Relaxed point defects in Cd2TeZnSe2 (P3m1)

Each is one defect in a periodic cell, named by the atoms that it adds and removes. Nearby atoms may have rearranged, and its site needn't be the most stable one. Unless it was free, the lattice is the bulk crystal's, which may come from another functional.

Cd in place of one Te atom (Cd19Se18Te8Zn9, charge -2), relaxed in r2SCAN+rVV10:
54
Lattice="6.4652 -3.7327 -10.5468 0 7.4654 -10.5468 6.4652 3.7327 10.5468" pbc="T T T"
Cd 6.42 3.688 -18.416
Cd 4.373 4.933 -14.124
Cd 6.424 1.214 -14.049
Cd 8.633 5.023 -14.039
Se 4.286 4.987 -11.468
Se 6.431 1.218 -11.406
Se 8.627 5.01 -11.402
Cd 6.458 3.734 -10.59
Cd 2.068 3.854 -10.501
Cd 4.162 7.476 -10.503
Te 8.784 0.086 -7.8
Te 10.772 3.543 -7.793
Te 6.423 3.754 -7.779
Te 4.51 -0.097 -7.69
Te 2.142 3.898 -7.681
Te 8.764 7.341 -7.693
Te 4.176 7.417 -7.684
Zn 6.934 -1.494 -6.951
Zn 4.261 2.443 -6.964
Zn 6.464 6.287 -6.958
Zn 8.562 2.518 -6.905
Zn 11.113 5.954 -6.92
Zn 1.829 6.479 -6.471
Se 6.509 -1.248 -4.476
Se 4.315 2.456 -4.492
Se 8.521 2.534 -4.473
Se 6.485 6.228 -4.485
Se 10.761 6.164 -4.441
Se 2.214 6.185 -4.114
Cd 10.724 1.276 -3.736
Cd 2.178 1.217 -3.563
Cd 6.44 1.198 -3.509
Cd 4.436 4.896 -3.515
Cd 8.617 4.999 -3.484
Cd 6.497 8.698 -3.544
Se 10.495 1.404 -1.129
Se 2.024 1.204 -0.957
Se 6.361 1.214 -0.855
Se 4.338 4.961 -0.881
Se 6.435 8.864 -0.938
Se 8.581 5.073 -0.834
Cd 2.162 3.669 -0.057
Cd 6.483 3.709 0.034
Cd 4.378 7.493 -0.05
Cd 8.575 0.038 0.07
Cd 12.552 0.264 0.107
Cd 10.714 3.749 0.077
Te 6.61 3.66 2.838
Zn 8.794 2.388 3.641
Zn 4.398 2.455 3.625
Zn 6.549 6.185 3.618
Se 4.326 2.477 6.083
Se 8.666 2.453 6.095
Se 6.482 6.214 6.076

Cd in place of one Te atom (Cd19Se18Te8Zn9, charge -4), relaxed in r2SCAN+rVV10:
54
Lattice="6.4652 -3.7327 -10.5468 0 7.4654 -10.5468 6.4652 3.7327 10.5468" pbc="T T T"
Cd 6.9 3.516 -18.598
Cd 6.469 1.275 -14.083
Cd 8.622 4.965 -14.056
Cd 4.305 4.961 -14.007
Se 6.469 1.216 -11.429
Se 4.255 4.992 -11.372
Se 8.637 4.98 -11.407
Cd 6.45 3.728 -10.575
Cd 12.696 7.443 -10.547
Cd 8.584 -0.126 -10.424
Cd 10.824 3.751 -10.421
Te 6.586 3.659 -7.781
Te 8.654 7.521 -7.755
Te 4.325 -0.05 -7.747
Te 2.254 3.742 -7.685
Te 10.842 4.098 -7.657
Te 4.421 7.412 -7.707
Te 8.346 -0.253 -7.646
Zn 8.885 2.334 -7.092
Zn 4.39 2.437 -6.958
Zn 6.578 6.163 -6.958
Zn 11.144 7.007 -6.799
Zn 6.017 -1.963 -6.687
Zn 2.197 6.301 -6.663
Se 8.587 2.513 -4.595
Se 4.377 2.493 -4.494
Se 6.5 6.143 -4.501
Se 10.766 6.229 -4.389
Se 6.456 -1.237 -4.316
Se 2.283 6.159 -4.22
Cd 10.731 1.28 -3.718
Cd 6.485 8.652 -3.69
Cd 2.209 1.269 -3.626
Cd 6.523 1.268 -3.514
Cd 8.656 4.931 -3.511
Cd 4.437 4.904 -3.382
Se 10.63 1.311 -1.103
Se 6.413 8.644 -1.083
Se 2.068 1.222 -1.027
Se 6.385 1.256 -0.858
Se 8.583 5.009 -0.852
Se 4.264 4.956 -0.747
Cd 4.173 0.049 0.044
Cd 8.592 0.036 -0.011
Cd 10.75 3.713 -0.003
Cd 6.466 3.729 0.082
Cd 8.516 7.52 0.064
Te 6.347 3.828 2.884
Zn 4.179 2.455 3.611
Zn 8.55 2.561 3.586
Zn 6.439 6.395 3.616
Se 8.643 2.488 6.05
Se 4.293 2.47 6.078
Se 6.479 6.257 6.081

Cd in place of one Te atom (Cd19Se18Te8Zn9, charge +3, atomic moments summing to 0.5 μB), relaxed in r2SCAN+rVV10:
54
Lattice="6.4652 -3.7327 -10.5468 0 7.4654 -10.5468 6.4652 3.7327 10.5468" pbc="T T T"
Cd 6.513 3.715 -16.5
Cd 6.489 1.093 -14.02
Cd 8.762 5.036 -14.02
Cd 4.19 5.054 -14.028
Se 6.455 1.266 -11.432
Se 4.305 4.978 -11.436
Se 8.59 4.969 -11.433
Cd 4.322 0.028 -10.577
Cd 8.602 0.04 -10.574
Cd 2.18 3.732 -10.568
Cd 6.447 3.74 -10.55
Cd 10.73 3.731 -10.576
Cd 4.326 7.443 -10.566
Cd 8.599 7.438 -10.579
Te 4.247 -0.008 -7.766
Te 8.676 0.001 -7.766
Te 2.109 3.698 -7.76
Te 6.449 3.737 -7.758
Te 10.799 3.683 -7.768
Te 4.318 7.52 -7.76
Te 8.591 7.521 -7.767
Zn 4.311 2.497 -6.911
Zn 8.596 2.501 -6.914
Zn 6.457 6.21 -6.913
Zn 6.465 -0.712 -6.739
Zn 2.556 5.989 -6.741
Zn 10.303 5.951 -6.737
Se 4.325 2.483 -4.475
Se 8.618 2.491 -4.478
Se 6.479 6.21 -4.477
Se 6.474 -1.314 -4.404
Se 2.133 6.234 -4.37
Se 10.849 6.256 -4.411
Cd 2.21 1.27 -3.534
Cd 6.48 1.323 -3.509
Cd 10.738 1.266 -3.536
Cd 4.42 4.916 -3.5
Cd 8.567 4.931 -3.513
Cd 6.471 8.651 -3.533
Se 6.459 1.239 -0.904
Se 2.203 1.284 -0.889
Se 10.72 1.272 -0.891
Se 4.305 4.98 -0.899
Se 8.623 4.985 -0.908
Se 6.451 8.65 -0.889
Cd 6.472 3.732 -0.021
Te 6.463 3.735 2.787
Zn 4.349 2.513 3.716
Zn 8.581 2.511 3.724
Zn 6.461 6.178 3.718
Se 4.37 2.519 6.131
Se 8.563 2.52 6.135
Se 6.467 6.154 6.133
Cd 6.468 3.733 9.943

Cd in place of one Te atom (Cd19Se18Te8Zn9, charge -1, atomic moments summing to 0.5 μB), loosely relaxed in r2SCAN+rVV10:
54
Lattice="6.4652 -3.7327 -10.5468 0 7.4654 -10.5468 6.4652 3.7327 10.5468" pbc="T T T"
Cd 6.414 3.678 -18.312
Cd 6.411 1.271 -14.101
Cd 4.348 4.905 -14.125
Cd 8.678 5.029 -13.988
Se 6.428 1.223 -11.451
Se 4.29 4.963 -11.471
Se 8.632 4.997 -11.364
Cd 6.461 3.719 -10.582
Cd 4.298 -0.023 -10.465
Cd 2.106 3.81 -10.489
Cd 12.503 7.376 -10.403
Te 8.759 0.052 -7.775
Te 10.73 3.568 -7.789
Te 6.408 3.721 -7.77
Te 4.326 7.515 -7.751
Te 4.566 -0.147 -7.673
Te 2.142 4.012 -7.674
Te 8.614 7.44 -7.746
Zn 10.826 6.073 -7.164
Zn 4.25 2.433 -6.949
Zn 8.551 2.49 -6.867
Zn 6.463 6.211 -6.911
Zn 7.051 -1.56 -6.702
Zn 2.124 6.66 -6.577
Se 10.777 6.207 -4.584
Se 4.261 2.45 -4.481
Se 6.485 6.196 -4.457
Se 8.56 2.544 -4.433
Se 6.513 -1.23 -4.327
Se 2.203 6.236 -4.203
Cd 10.762 1.28 -3.678
Cd 6.502 8.698 -3.618
Cd 2.135 1.222 -3.493
Cd 6.437 1.274 -3.522
Cd 4.394 4.903 -3.528
Cd 8.689 5.035 -3.502
Se 10.586 1.324 -1.055
Se 6.424 8.687 -0.991
Se 1.908 1.111 -0.877
Se 6.334 1.242 -0.877
Se 4.275 4.887 -0.894
Se 8.63 5.036 -0.851
Cd 2.097 3.602 -0.052
Cd 4.145 -0.006 -0.027
Cd 8.542 0.047 0.005
Cd 6.488 3.735 0.007
Cd 4.336 7.402 -0.044
Te 6.635 3.78 2.818
Zn 4.46 2.546 3.619
Zn 8.787 2.47 3.647
Zn 6.544 6.298 3.634
Se 4.333 2.497 6.074
Se 8.669 2.48 6.1
Se 6.483 6.248 6.087

Zn in place of one Se atom (Cd18Se17Te9Zn10, charge +4), relaxed in r2SCAN+rVV10:
54
Lattice="6.4652 -3.7327 -10.5468 0 7.4654 -10.5468 6.4652 3.7327 10.5468" pbc="T T T"
Te 6.541 3.767 -18.314
Cd 8.633 4.971 -14.716
Cd 6.425 1.247 -14.178
Cd 4.298 4.939 -14.18
Se 6.49 1.202 -11.54
Se 4.26 5.054 -11.543
Cd 8.598 -0.03 -10.543
Cd 5.908 3.437 -10.473
Zn 8.635 4.966 -7.923
Te 8.628 -0.077 -7.767
Te 4.345 -0.022 -7.841
Te 2.167 3.752 -7.84
Te 4.268 7.49 -7.765
Te 6.402 3.68 -7.736
Te 10.853 3.697 -7.724
Te 8.638 7.54 -7.735
Zn 6.454 -1.235 -6.855
Zn 2.173 6.183 -6.863
Zn 6.335 6.302 -6.853
Zn 4.089 2.341 -6.793
Zn 8.645 2.301 -6.849
Zn 10.952 6.307 -6.847
Se 8.618 2.525 -4.467
Se 6.49 6.202 -4.466
Se 10.739 6.202 -4.466
Se 6.425 -1.224 -4.43
Se 4.295 2.475 -4.427
Se 2.151 6.162 -4.437
Cd 6.491 1.271 -3.633
Cd 10.753 1.276 -3.626
Cd 4.349 4.973 -3.629
Cd 6.486 8.67 -3.623
Cd 2.163 1.238 -3.507
Cd 8.618 4.977 -3.529
Se 6.372 1.24 -0.995
Se 10.825 1.237 -0.991
Se 4.232 4.941 -0.991
Se 6.46 8.795 -0.989
Se 2.143 1.256 -0.908
Se 8.595 4.984 -0.919
Cd 6.417 3.735 -0.128
Cd 10.774 3.731 -0.125
Cd 8.593 7.494 -0.128
Cd 0.024 0.037 0
Cd 4.262 0.025 0.008
Cd 8.597 0.627 0.076
Cd 4.82 7.173 0.078
Te 6.454 3.712 2.707
Zn 4.353 2.496 3.682
Zn 8.636 2.76 3.757
Zn 6.756 6.055 3.775
Se 4.362 2.519 6.11
Se 8.62 2.503 6.121
Se 6.481 6.21 6.127

Zn in place of one Se atom (Cd18Se17Te9Zn10, charge -2), relaxed in r2SCAN+rVV10:
54
Lattice="6.4652 -3.7327 -10.5468 0 7.4654 -10.5468 6.4652 3.7327 10.5468" pbc="T T T"
Te 6.44 3.728 -18.32
Cd 8.412 5.228 -14.296
Cd 6.536 1.277 -14.098
Cd 4.333 5.005 -13.959
Zn 8.181 5.034 -11.866
Se 6.445 0.959 -11.481
Se 4.519 4.79 -11.347
Cd 2.129 3.861 -10.663
Cd 9.251 7.03 -10.656
Cd 4.554 7.327 -10.619
Cd 0.114 7.381 -10.615
Cd 6.992 3.325 -10.47
Cd 10.031 4.166 -10.252
Te 8.613 0.025 -7.787
Te 4.19 0.059 -7.778
Te 2.165 3.753 -7.794
Te 4.333 7.451 -7.785
Te 8.634 7.475 -7.773
Te 6.438 3.698 -7.668
Te 10.796 3.716 -7.575
Zn 6.386 -1.194 -7.075
Zn 2.163 6.226 -6.902
Zn 6.499 6.222 -6.865
Zn 4.282 2.518 -6.789
Zn 8.605 2.488 -6.779
Zn 10.749 6.242 -6.802
Se 6.218 -1.082 -4.663
Se 2.155 6.325 -4.481
Se 6.444 6.24 -4.417
Se 10.8 6.256 -4.365
Se 8.606 2.457 -4.345
Se 4.294 2.561 -4.335
Cd 10.822 1.225 -3.561
Cd 8.623 4.987 -3.58
Cd 2.178 1.214 -3.5
Cd 6.435 1.241 -3.408
Cd 4.255 5.073 -3.447
Cd 6.385 8.713 -3.428
Se 2.333 1.137 -0.86
Se 10.982 1.353 -0.936
Se 8.518 5.043 -0.945
Se 6.744 1.141 -0.802
Se 4.289 5.226 -0.814
Se 6.239 8.608 -0.806
Cd 2.286 3.679 -0.085
Cd 6.364 3.693 -0.125
Cd 10.62 3.789 -0.029
Te 6.473 3.723 2.735
Zn 4.325 2.49 3.597
Zn 8.581 2.444 3.73
Zn 6.534 6.187 3.67
Se 4.305 2.501 6.023
Se 6.521 6.223 6.111
Se 8.573 2.446 6.189

Zn in place of one Se atom (Cd18Se17Te9Zn10, charge -4), relaxed in r2SCAN+rVV10:
54
Lattice="6.4652 -3.7327 -10.5468 0 7.4654 -10.5468 6.4652 3.7327 10.5468" pbc="T T T"
Te 6.434 3.712 -18.269
Cd 6.527 1.27 -13.975
Cd 4.357 5.038 -14.017
Cd 8.714 4.938 -13.604
Se 6.492 1.517 -11.36
Cd 10.283 3.988 -11.45
Cd 7.037 4.237 -11.37
Se 4.315 4.969 -11.388
Cd 8.401 6.808 -11.436
Cd 4.544 -0.127 -10.677
Cd 8.567 0.106 -10.571
Cd 2.17 3.727 -10.573
Cd 12.778 7.414 -10.572
Zn 8.787 5.001 -9.54
Te 4.301 0.008 -7.775
Te 6.471 3.713 -7.772
Te 8.642 7.466 -7.75
Te 8.618 0.028 -7.721
Te 2.158 3.696 -7.721
Te 10.804 3.716 -7.704
Te 4.344 7.44 -7.742
Zn 6.446 -1.237 -6.874
Zn 2.162 6.204 -6.897
Zn 4.36 2.487 -6.834
Zn 8.623 2.542 -6.783
Zn 6.54 6.171 -6.81
Zn 10.737 6.186 -6.764
Se 6.522 -1.282 -4.456
Se 2.144 6.253 -4.477
Se 4.281 2.475 -4.381
Se 6.437 6.227 -4.353
Se 8.603 2.467 -4.335
Se 10.785 6.237 -4.321
Cd 6.426 1.173 -3.481
Cd 4.24 4.976 -3.479
Cd 8.61 4.978 -3.473
Cd 6.425 8.754 -3.467
Cd 2.154 1.236 -3.426
Cd 10.773 1.178 -3.429
Se 6.405 1.306 -0.852
Se 10.543 1.097 -0.815
Se 2.043 1.276 -0.792
Se 8.719 4.936 -0.84
Se 4.328 4.977 -0.848
Se 6.446 8.647 -0.84
Cd 4.27 0.004 -0.046
Cd 6.501 3.778 -0.006
Te 6.497 3.744 2.837
Zn 4.325 2.484 3.65
Zn 8.657 2.459 3.721
Zn 6.461 6.227 3.786
Se 4.284 2.479 6.069
Se 8.614 2.499 6.175
Se 6.456 6.221 6.235

Zn in place of one Se atom (Cd18Se17Te9Zn10, charge -1, atomic moments summing to 0.5 μB), relaxed in r2SCAN+rVV10:
54
Lattice="6.4652 -3.7327 -10.5468 0 7.4654 -10.5468 6.4652 3.7327 10.5468" pbc="T T T"
Te 6.441 3.727 -18.315
Cd 8.42 5.003 -14.192
Cd 6.495 1.221 -14.102
Cd 4.276 5.007 -14.048
Zn 8.336 4.782 -11.663
Se 6.399 1.017 -11.477
Se 4.263 4.942 -11.418
Cd 6.411 3.511 -10.668
Cd 9.226 6.978 -10.506
Cd 10.6 4.371 -10.355
Te 8.608 0.005 -7.769
Te 6.45 3.711 -7.779
Te 4.312 7.454 -7.766
Te 4.241 0.041 -7.744
Te 2.159 3.709 -7.748
Te 8.62 7.47 -7.734
Te 10.786 3.722 -7.627
Zn 6.419 -1.223 -6.974
Zn 8.587 2.479 -6.855
Zn 2.149 6.207 -6.923
Zn 6.469 6.195 -6.89
Zn 4.335 2.518 -6.801
Zn 10.752 6.232 -6.803
Se 6.319 -1.151 -4.543
Se 2.15 6.205 -4.491
Se 4.34 2.548 -4.351
Se 8.604 2.471 -4.411
Se 6.453 6.214 -4.441
Se 10.795 6.245 -4.371
Cd 10.778 1.207 -3.569
Cd 8.627 4.975 -3.576
Cd 6.4 8.707 -3.557
Cd 2.193 1.247 -3.523
Cd 6.473 1.245 -3.414
Cd 4.292 5.046 -3.429
Se 2.354 1.311 -0.884
Se 10.911 1.278 -0.935
Se 8.525 4.961 -0.934
Se 6.474 8.77 -0.917
Se 6.776 1.099 -0.804
Se 4.324 5.325 -0.802
Cd 0.178 0.076 -0.057
Cd 6.35 3.666 -0.095
Cd 2.273 3.846 -0.05
Cd 4.515 -0.015 -0.043
Cd 10.639 3.709 0.005
Cd 8.561 7.441 -0.018
Te 6.438 3.711 2.751
Zn 4.298 2.479 3.659
Zn 8.587 2.481 3.686
Zn 6.497 6.175 3.681
Se 4.229 2.455 6.09
Se 8.566 2.493 6.133
Se 6.483 6.184 6.117

Zn in place of one Se atom (Cd18Se17Te9Zn10, charge -3, atomic moments summing to 0.5 μB), relaxed in r2SCAN+rVV10:
54
Lattice="6.4652 -3.7327 -10.5468 0 7.4654 -10.5468 6.4652 3.7327 10.5468" pbc="T T T"
Te 6.433 3.719 -18.276
Cd 6.524 1.239 -14.021
Cd 4.331 5.015 -14.007
Cd 8.568 4.983 -13.671
Se 6.468 1.334 -11.392
Cd 7.107 4.007 -11.372
Se 4.418 4.908 -11.379
Cd 8.743 6.769 -11.412
Cd 10.162 4.128 -11.34
Cd 4.381 -0.028 -10.596
Cd 8.622 0.062 -10.581
Cd 2.163 3.781 -10.599
Cd 4.383 7.423 -10.601
Cd 12.877 7.434 -10.577
Zn 8.593 5.024 -9.361
Te 10.766 3.734 -7.756
Te 4.286 0.016 -7.736
Te 8.616 0.026 -7.734
Te 2.158 3.727 -7.741
Te 6.453 3.726 -7.732
Te 4.338 7.446 -7.748
Te 8.618 7.469 -7.734
Zn 6.457 -1.239 -6.886
Zn 2.161 6.227 -6.881
Zn 4.321 2.497 -6.802
Zn 8.619 2.533 -6.787
Zn 6.505 6.193 -6.776
Zn 10.734 6.193 -6.783
Se 6.466 -1.251 -4.458
Se 2.144 6.275 -4.457
Se 4.291 2.495 -4.35
Se 8.616 2.462 -4.343
Se 6.44 6.23 -4.332
Se 10.793 6.229 -4.341
Cd 2.145 1.239 -3.455
Cd 6.441 1.199 -3.459
Cd 10.799 1.18 -3.476
Cd 4.241 4.999 -3.466
Cd 8.624 4.971 -3.497
Cd 6.404 8.755 -3.471
Se 8.629 4.977 -0.855
Se 2.162 1.239 -0.816
Se 6.586 1.184 -0.828
Se 10.704 1.213 -0.845
Se 4.306 5.108 -0.832
Se 6.367 8.655 -0.838
Cd 6.435 3.715 -0.055
Te 6.469 3.732 2.801
Zn 4.311 2.478 3.666
Zn 8.621 2.481 3.731
Zn 6.46 6.226 3.699
Se 4.241 2.454 6.086
Se 6.463 6.211 6.15
Se 8.598 2.489 6.183

Zn in place of one Te atom (Cd18Se18Te8Zn10, charge -4), loosely relaxed in r2SCAN+rVV10:
54
Lattice="6.4652 -3.7327 -10.5468 0 7.4654 -10.5468 6.4652 3.7327 10.5468" pbc="T T T"
Zn 6.835 3.517 -18.498
Cd 6.459 1.285 -14.087
Cd 8.592 4.96 -14.078
Cd 4.307 4.968 -14.019
Se 6.459 1.224 -11.429
Se 4.265 4.996 -11.381
Se 8.636 4.988 -11.422
Cd 6.458 3.736 -10.557
Cd 8.592 -0.099 -10.429
Cd 10.839 3.78 -10.43
Cd 12.812 7.502 -10.34
Te 6.586 3.664 -7.764
Te 8.335 -0.254 -7.656
Te 4.303 -0.053 -7.736
Te 2.24 3.722 -7.705
Te 10.848 4.101 -7.661
Te 4.367 7.399 -7.708
Te 8.658 7.509 -7.736
Zn 8.916 2.317 -7.106
Zn 4.386 2.439 -6.956
Zn 6.55 6.183 -6.956
Zn 11.211 6.93 -6.862
Zn 6.093 -1.984 -6.821
Zn 2.068 6.293 -6.761
Se 8.605 2.496 -4.586
Se 4.377 2.492 -4.485
Se 6.491 6.154 -4.487
Se 6.439 -1.248 -4.384
Se 10.76 6.24 -4.408
Se 2.252 6.165 -4.285
Cd 10.736 1.266 -3.655
Cd 2.202 1.267 -3.622
Cd 6.472 8.653 -3.633
Cd 6.528 1.239 -3.538
Cd 8.659 4.927 -3.538
Cd 4.396 4.923 -3.411
Se 2.102 1.24 -1.018
Se 10.711 1.278 -1.039
Se 6.435 8.722 -1.025
Se 6.419 1.258 -0.873
Se 8.583 4.998 -0.872
Se 4.267 4.984 -0.77
Cd 8.625 0.041 0.009
Cd 4.213 0.058 0.04
Cd 10.744 3.705 0.009
Cd 8.523 7.508 0.046
Cd 6.455 3.734 0.071
Te 6.328 3.815 2.877
Zn 4.16 2.441 3.619
Zn 8.53 2.549 3.593
Zn 6.43 6.382 3.621
Se 4.285 2.465 6.089
Se 8.623 2.487 6.062
Se 6.469 6.254 6.089

Zn in place of one Te atom (Cd18Se18Te8Zn10, charge -3, atomic moments summing to 0.5 μB), relaxed in r2SCAN+rVV10:
54
Lattice="6.4652 -3.7327 -10.5468 0 7.4654 -10.5468 6.4652 3.7327 10.5468" pbc="T T T"
Zn 6.809 3.615 -18.485
Cd 6.463 1.302 -14.113
Cd 8.629 4.956 -14.06
Cd 4.273 4.932 -14.003
Se 6.465 1.218 -11.454
Se 4.256 4.972 -11.371
Se 8.631 4.974 -11.411
Cd 6.455 3.717 -10.559
Cd 8.568 -0.137 -10.431
Cd 10.791 3.696 -10.436
Cd 12.758 7.213 -10.345
Te 6.536 3.66 -7.756
Te 4.484 7.481 -7.752
Te 8.609 7.546 -7.762
Te 4.362 -0.069 -7.715
Te 2.218 3.827 -7.689
Te 10.793 4.034 -7.677
Te 8.398 -0.193 -7.64
Zn 8.825 2.365 -7.036
Zn 11.112 6.984 -6.993
Zn 4.321 2.438 -6.95
Zn 6.572 6.149 -6.913
Zn 2.211 6.488 -6.868
Zn 6.169 -1.981 -6.613
Se 4.326 2.493 -4.477
Se 8.623 2.506 -4.533
Se 6.493 6.141 -4.465
Se 10.78 6.256 -4.493
Se 2.228 6.207 -4.383
Se 6.435 -1.239 -4.261
Cd 6.477 8.665 -3.68
Cd 6.499 1.296 -3.555
Cd 10.763 1.27 -3.606
Cd 2.171 1.267 -3.549
Cd 4.341 4.947 -3.464
Cd 8.703 4.966 -3.543
Se 6.421 8.554 -1.065
Se 10.76 1.22 -0.989
Se 2.013 1.164 -0.946
Se 6.414 1.264 -0.901
Se 8.626 4.953 -0.88
Se 4.236 4.924 -0.816
Cd 4.205 0.049 -0.008
Cd 8.612 0.039 -0.023
Cd 6.453 3.743 0.039
Cd 10.785 3.666 0.025
Cd 8.545 7.45 0.068
Te 6.388 3.866 2.843
Zn 4.229 2.516 3.615
Zn 8.567 2.585 3.602
Zn 6.434 6.41 3.624
Se 4.297 2.486 6.085
Se 8.629 2.503 6.072
Se 6.47 6.263 6.092

One interstitial Zn atom (Cd48Se48Te24Zn25, charge +2), relaxed in r2SCAN+rVV10:
145
Lattice="6.4652 11.198 -10.5468 6.4652 11.198 10.5468 12.9304 -7.4654 -10.5468" pbc="T T T"
Zn 17.239 2.486 -17.41
Zn 15.096 6.213 -17.408
Zn 19.369 6.205 -17.442
Se 17.243 2.472 -14.976
Se 15.087 6.222 -14.975
Se 19.348 6.24 -14.998
Cd 15.09 1.237 -14.076
Cd 12.941 4.977 -14.083
Cd 17.212 4.952 -14.104
Cd 15.089 8.702 -14.08
Cd 19.371 8.723 -14.101
Se 17.281 4.996 -11.466
Se 19.348 8.736 -11.467
Se 21.556 12.4 -11.466
Se 12.938 -2.494 -11.431
Se 15.098 1.247 -11.444
Se 12.981 4.976 -11.45
Se 10.792 8.73 -11.434
Se 15.079 8.712 -11.448
Cd 12.943 0 -10.551
Cd 10.847 3.74 -10.522
Cd 15.13 3.731 -10.54
Cd 19.341 3.693 -10.511
Cd 8.656 7.488 -10.53
Cd 12.934 7.46 -10.544
Cd 17.208 7.472 -10.521
Cd 10.778 11.213 -10.518
Cd 15.086 11.197 -10.543
Cd 19.374 11.223 -10.529
Cd 23.713 11.266 -10.506
Cd 21.413 7.545 -10.44
Te 10.767 -3.727 -7.746
Te 15.077 -3.728 -7.704
Te 8.603 0.007 -7.718
Te 12.922 0.005 -7.743
Te 6.481 3.73 -7.674
Te 10.792 3.731 -7.722
Te 15.097 3.728 -7.734
Te 12.934 7.446 -7.737
Te 8.626 7.452 -7.727
Te 17.24 7.462 -7.718
Te 6.465 11.182 -7.737
Te 10.78 11.184 -7.699
Te 15.099 11.188 -7.734
Te 19.399 11.2 -7.726
Te 12.946 14.933 -7.704
Te 17.258 14.938 -7.736
Te 21.559 14.923 -7.732
Zn 10.777 13.688 -6.958
Zn 10.779 -1.244 -6.864
Zn 15.089 -1.211 -6.898
Zn 12.945 2.486 -6.86
Zn 17.245 2.496 -6.865
Zn 10.783 6.22 -6.853
Zn 15.087 6.212 -6.858
Zn 8.609 9.936 -6.875
Zn 12.958 9.928 -6.892
Zn 17.25 9.952 -6.856
Zn 15.123 13.677 -6.894
Zn 19.404 13.69 -6.859
Zn 8.659 2.496 -6.836
Zn 6.479 6.232 -6.836
Zn 19.379 6.224 -6.836
Zn 21.539 9.97 -6.836
Se 15.044 -1.214 -4.453
Se 6.476 -1.244 -4.407
Se 10.762 -1.238 -4.433
Se 4.316 2.485 -4.4
Se 8.624 2.477 -4.408
Se 12.93 2.485 -4.427
Se 17.256 2.494 -4.431
Se 6.462 6.202 -4.406
Se 10.772 6.195 -4.419
Se 15.091 6.196 -4.424
Se 19.403 6.213 -4.406
Se 8.621 9.892 -4.433
Se 12.944 9.884 -4.445
Se 17.264 9.94 -4.419
Se 21.559 9.95 -4.406
Se 15.152 13.706 -4.447
Se 19.419 13.692 -4.425
Se 12.982 17.446 -4.433
Se 17.262 17.433 -4.418
Se 10.788 13.677 -4.306
Cd 13.091 12.349 -3.667
Cd 8.487 12.363 -3.666
Cd 10.775 16.327 -3.666
Cd 15.094 1.28 -3.557
Cd 15.127 8.675 -3.555
Cd 17.291 12.423 -3.554
Cd 4.323 -2.478 -3.523
Cd 6.47 1.241 -3.516
Cd 10.781 1.243 -3.533
Cd 4.306 4.969 -3.511
Cd 8.617 4.96 -3.524
Cd 12.934 4.967 -3.536
Cd 17.249 4.975 -3.53
Cd 6.441 8.682 -3.541
Cd 10.783 8.672 -3.543
Cd 19.415 8.697 -3.518
Cd 15.122 16.185 -3.544
Zn 10.809 13.667 -1.776
Se 2.154 1.241 -0.875
Se 6.462 1.244 -0.88
Se 10.767 1.249 -0.902
Se 12.954 4.936 -0.903
Se 4.312 4.98 -0.875
Se 8.61 4.952 -0.888
Se 17.243 4.965 -0.897
Se 10.792 8.63 -0.911
Se 6.498 8.714 -0.907
Se 15.071 8.696 -0.916
Se 8.738 12.49 -0.949
Se 12.852 12.486 -0.948
Se 17.246 12.461 -0.916
Se 10.793 16.05 -0.948
Se 15.167 16.199 -0.912
Se 12.941 19.877 -0.905
Cd 2.163 3.728 0.023
Cd 6.453 3.723 0.025
Cd 10.78 3.733 0.003
Cd 15.107 3.697 0.008
Cd 8.617 7.423 0.017
Cd 12.957 7.402 0.023
Cd 4.323 7.475 -0.001
Cd 17.246 7.456 -0.005
Cd 15.212 11.126 0.048
Cd 12.928 22.381 0
Cd 10.8 11.013 0.117
Cd 13.105 15.001 0.113
Te 4.323 7.477 2.808
Te 8.633 7.465 2.82
Te 12.94 7.454 2.822
Te 6.489 11.206 2.825
Te 10.779 18.639 2.83
Te 10.786 11.194 2.876
Te 8.621 14.931 2.871
Zn 6.473 6.241 3.671
Zn 10.784 6.22 3.694
Zn 8.621 9.938 3.708
Zn 12.939 9.921 3.712
Zn 10.785 13.692 3.718
Se 8.634 9.963 6.139
Cd 6.477 8.742 7.006
Cd 8.626 12.448 7.035
